Relaxed surfaces of Co3Ta4Au2 (I4/mmm)

Miller indices refer to the conventional cell with roughly a = 3.0 Å, c = 30.7 Å. A slab's termination, or an adsorbate's site, needn't be the most stable one. Unless it was free, the lattice is the bulk crystal's, which may come from another functional.

A (110) slab (10 Au, 15 Co and 20 Ta atoms, net moment 20.6 μB), relaxed in r2SCAN:
45
Lattice="4.2652 0 0 -2.1326 15.3313 0 0 0 23.4304" pbc="T T F"
Ta 2.133 1.498 7.324
Ta 0 13.834 7.324
Au 0 6.508 7.517
Au 2.133 8.823 7.517
Co 0 0 7.575
Co 0 3.044 7.624
Co 2.133 12.287 7.624
Ta 2.133 4.526 7.682
Ta 0 10.805 7.682
Co 2.133 0 9.503
Ta 0 1.537 9.54
Ta 2.133 13.794 9.54
Co 2.133 2.963 9.582
Au 2.133 6.652 9.602
Au 0 8.679 9.602
Co 0 12.368 9.582
Ta 0 4.684 9.651
Ta 2.133 10.647 9.651
Co 0 0 11.715
Ta 2.133 1.51 11.715
Co 0 2.995 11.715
Ta 2.133 4.68 11.715
Au 0 6.654 11.715
Au 2.133 8.678 11.715
Ta 0 10.652 11.715
Co 2.133 12.336 11.715
Ta 0 13.821 11.715
Co 2.133 2.963 13.849
Ta 0 4.684 13.779
Au 2.133 6.652 13.828
Au 0 8.679 13.828
Ta 2.133 10.647 13.779
Co 0 12.368 13.849
Co 2.133 0 13.927
Ta 0 1.537 13.89
Ta 2.133 13.794 13.89
Ta 2.133 4.526 15.748
Ta 0 10.805 15.748
Co 0 3.044 15.807
Co 2.133 12.287 15.807
Co 0 0 15.856
Au 0 6.508 15.913
Au 2.133 8.823 15.913
Ta 2.133 1.498 16.107
Ta 0 13.834 16.107

A (110) slab with F added as an adsorbate (20 Au, 30 Co, 1 F and 40 Ta atoms, net moment 43.3 μB), relaxed in r2SCAN with the first 54 atoms held:
91
Lattice="8.5304 0 0 -2.1326 15.3313 0 0 0 23.4304" pbc="T T F"
Ta 2.133 1.498 6.074
Ta 6.398 1.498 6.074
Ta 0 13.834 6.074
Ta 4.265 13.834 6.074
Co 0 0 6.325
Co 4.265 0 6.325
Au 0 6.508 6.267
Au 4.265 6.508 6.267
Au 2.133 8.823 6.267
Au 6.398 8.823 6.267
Co 0 3.044 6.374
Co 4.265 3.044 6.374
Ta 2.133 4.526 6.432
Ta 6.398 4.526 6.432
Ta 0 10.805 6.432
Ta 4.265 10.805 6.432
Co 2.133 12.287 6.374
Co 6.398 12.287 6.374
Co 2.133 0 8.253
Co 6.398 0 8.253
Ta 0 1.537 8.29
Ta 4.265 1.537 8.29
Co 2.133 2.963 8.332
Co 6.398 2.963 8.332
Co 0 12.368 8.332
Co 4.265 12.368 8.332
Ta 2.133 13.794 8.29
Ta 6.398 13.794 8.29
Ta 0 4.684 8.401
Ta 4.265 4.684 8.401
Au 2.133 6.652 8.352
Au 6.398 6.652 8.352
Au 0 8.679 8.352
Au 4.265 8.679 8.352
Ta 2.133 10.647 8.401
Ta 6.398 10.647 8.401
Co 0 0 10.465
Co 4.265 0 10.465
Ta 2.133 1.51 10.465
Ta 6.398 1.51 10.465
Co 0 2.995 10.465
Co 4.265 2.995 10.465
Ta 2.133 4.68 10.465
Ta 6.398 4.68 10.465
Au 0 6.654 10.465
Au 4.265 6.654 10.465
Au 2.133 8.678 10.465
Au 6.398 8.678 10.465
Ta 0 10.652 10.465
Ta 4.265 10.652 10.465
Co 2.133 12.336 10.465
Co 6.398 12.336 10.465
Ta 0 13.821 10.465
Ta 4.265 13.821 10.465
Ta 0.001 4.689 12.53
Ta 4.264 4.69 12.531
Ta 2.131 10.643 12.53
Ta 6.399 10.641 12.531
Ta 0.009 1.537 12.641
Ta 4.256 1.537 12.641
Co 2.133 2.986 12.589
Co 6.397 2.97 12.593
Au 2.133 6.66 12.571
Au 6.398 6.656 12.567
Au 0 8.671 12.571
Au 4.265 8.675 12.567
Co 0 12.345 12.589
Co 4.265 12.362 12.593
Ta 2.124 13.795 12.641
Ta 6.406 13.794 12.641
Co 2.133 0 12.728
Co 6.397 0 12.66
Ta 6.398 4.549 14.496
Ta 2.132 4.554 14.508
Ta 0 10.777 14.508
Ta 4.265 10.783 14.496
Co 4.38 0 14.601
Co 8.413 0 14.599
Co 0.011 3.025 14.562
Co 4.255 3.024 14.562
Co 2.121 12.308 14.561
Co 6.408 12.307 14.562
Au -0.005 6.517 14.666
Au 4.271 6.519 14.663
Au 2.137 8.814 14.665
Au 6.392 8.812 14.663
Ta 6.398 1.558 14.841
Ta 4.265 13.773 14.841
Ta 2.133 1.596 14.887
Ta 0 13.736 14.887
F 2.109 0 16.294

A (110) slab with F added as an adsorbate (20 Au, 30 Co, 1 F and 40 Ta atoms, net moment 40.9 μB), relaxed in r2SCAN with the first 54 atoms held:
91
Lattice="8.5304 0 0 -2.1326 15.3313 0 0 0 23.4304" pbc="T T F"
Ta 2.133 1.498 6.074
Ta 6.398 1.498 6.074
Ta 0 13.834 6.074
Ta 4.265 13.834 6.074
Co 0 0 6.325
Co 4.265 0 6.325
Au 0 6.508 6.267
Au 4.265 6.508 6.267
Au 2.133 8.823 6.267
Au 6.398 8.823 6.267
Co 0 3.044 6.374
Co 4.265 3.044 6.374
Ta 2.133 4.526 6.432
Ta 6.398 4.526 6.432
Ta 0 10.805 6.432
Ta 4.265 10.805 6.432
Co 2.133 12.287 6.374
Co 6.398 12.287 6.374
Co 2.133 0 8.253
Co 6.398 0 8.253
Ta 0 1.537 8.29
Ta 4.265 1.537 8.29
Co 2.133 2.963 8.332
Co 6.398 2.963 8.332
Co 0 12.368 8.332
Co 4.265 12.368 8.332
Ta 2.133 13.794 8.29
Ta 6.398 13.794 8.29
Ta 0 4.684 8.401
Ta 4.265 4.684 8.401
Au 2.133 6.652 8.352
Au 6.398 6.652 8.352
Au 0 8.679 8.352
Au 4.265 8.679 8.352
Ta 2.133 10.647 8.401
Ta 6.398 10.647 8.401
Co 0 0 10.465
Co 4.265 0 10.465
Ta 2.133 1.51 10.465
Ta 6.398 1.51 10.465
Co 0 2.995 10.465
Co 4.265 2.995 10.465
Ta 2.133 4.68 10.465
Ta 6.398 4.68 10.465
Au 0 6.654 10.465
Au 4.265 6.654 10.465
Au 2.133 8.678 10.465
Au 6.398 8.678 10.465
Ta 0 10.652 10.465
Ta 4.265 10.652 10.465
Co 2.133 12.336 10.465
Co 6.398 12.336 10.465
Ta 0 13.821 10.465
Ta 4.265 13.821 10.465
Ta -0.002 4.684 12.527
Ta 4.266 4.684 12.526
Ta 2.143 10.644 12.524
Ta 6.387 10.644 12.524
Ta -0.006 1.534 12.64
Ta 4.271 1.533 12.64
Co 2.132 2.96 12.597
Co 6.397 2.962 12.598
Au 2.131 6.65 12.571
Au 6.4 6.649 12.573
Au -0.001 8.678 12.569
Au 4.265 8.67 12.572
Co -0.001 12.35 12.587
Co 4.265 12.382 12.594
Ta 2.1 13.794 12.647
Ta 6.43 13.794 12.648
Co 2.132 0.015 12.675
Co 4.265 15.313 12.669
Ta 2.134 4.531 14.488
Ta 6.395 4.526 14.497
Ta 0.002 10.8 14.471
Ta 4.265 10.79 14.482
Co 2.134 12.285 14.534
Co 6.394 12.283 14.534
Co -0.001 3.043 14.559
Co 4.266 3.042 14.558
Co 2.133 15.328 14.582
Co 6.396 15.328 14.582
Au 0 6.508 14.659
Au 4.266 6.51 14.66
Au 2.131 8.809 14.655
Au 6.399 8.811 14.655
Ta 2.132 1.499 14.83
Ta 4.264 13.829 14.834
Ta 6.398 1.501 14.855
Ta -0.001 13.815 15.125
F -0.003 13.748 16.991

A (110) slab (20 Au, 30 Co and 40 Ta atoms, net moment 41.4 μB), relaxed in r2SCAN with the first 54 atoms held:
90
Lattice="8.5304 0 0 -2.1326 15.3313 0 0 0 23.4304" pbc="T T F"
Ta 2.133 1.498 6.074
Ta 6.398 1.498 6.074
Ta 0 13.834 6.074
Ta 4.265 13.834 6.074
Co 0 0 6.325
Co 4.265 0 6.325
Au 0 6.508 6.267
Au 4.265 6.508 6.267
Au 2.133 8.823 6.267
Au 6.398 8.823 6.267
Co 0 3.044 6.374
Co 4.265 3.044 6.374
Ta 2.133 4.526 6.432
Ta 6.398 4.526 6.432
Ta 0 10.805 6.432
Ta 4.265 10.805 6.432
Co 2.133 12.287 6.374
Co 6.398 12.287 6.374
Co 2.133 0 8.253
Co 6.398 0 8.253
Ta 0 1.537 8.29
Ta 4.265 1.537 8.29
Co 2.133 2.963 8.332
Co 6.398 2.963 8.332
Co 0 12.368 8.332
Co 4.265 12.368 8.332
Ta 2.133 13.794 8.29
Ta 6.398 13.794 8.29
Ta 0 4.684 8.401
Ta 4.265 4.684 8.401
Au 2.133 6.652 8.352
Au 6.398 6.652 8.352
Au 0 8.679 8.352
Au 4.265 8.679 8.352
Ta 2.133 10.647 8.401
Ta 6.398 10.647 8.401
Co 0 0 10.465
Co 4.265 0 10.465
Ta 2.133 1.51 10.465
Ta 6.398 1.51 10.465
Co 0 2.995 10.465
Co 4.265 2.995 10.465
Ta 2.133 4.68 10.465
Ta 6.398 4.68 10.465
Au 0 6.654 10.465
Au 4.265 6.654 10.465
Au 2.133 8.678 10.465
Au 6.398 8.678 10.465
Ta 0 10.652 10.465
Ta 4.265 10.652 10.465
Co 2.133 12.336 10.465
Co 6.398 12.336 10.465
Ta 0 13.821 10.465
Ta 4.265 13.821 10.465
Ta -0.001 4.685 12.531
Ta 4.265 4.686 12.531
Ta 2.133 10.646 12.531
Ta 6.397 10.645 12.531
Ta 0.001 1.538 12.641
Ta 4.265 1.538 12.641
Co 2.133 2.964 12.596
Co 6.398 2.961 12.6
Au 2.133 6.651 12.574
Au 6.398 6.652 12.576
Au 0 8.68 12.574
Au 4.265 8.679 12.576
Co 0 12.367 12.596
Co 4.265 12.37 12.6
Ta 2.131 13.794 12.641
Ta 6.398 13.793 12.641
Co 2.133 0 12.677
Co 6.398 0 12.677
Ta 2.133 4.526 14.498
Ta 6.396 4.53 14.497
Ta 0 10.805 14.498
Ta 4.267 10.801 14.497
Co 4.267 0 14.602
Co 8.529 -0.001 14.601
Co 0 3.044 14.559
Co 4.266 3.044 14.558
Co 2.133 12.287 14.559
Co 6.397 12.287 14.558
Au 0.002 6.512 14.664
Au 4.263 6.512 14.665
Au 2.131 8.819 14.664
Au 6.399 8.819 14.665
Ta 2.133 1.497 14.858
Ta 6.398 1.499 14.856
Ta -0.001 13.834 14.858
Ta 4.265 13.832 14.856
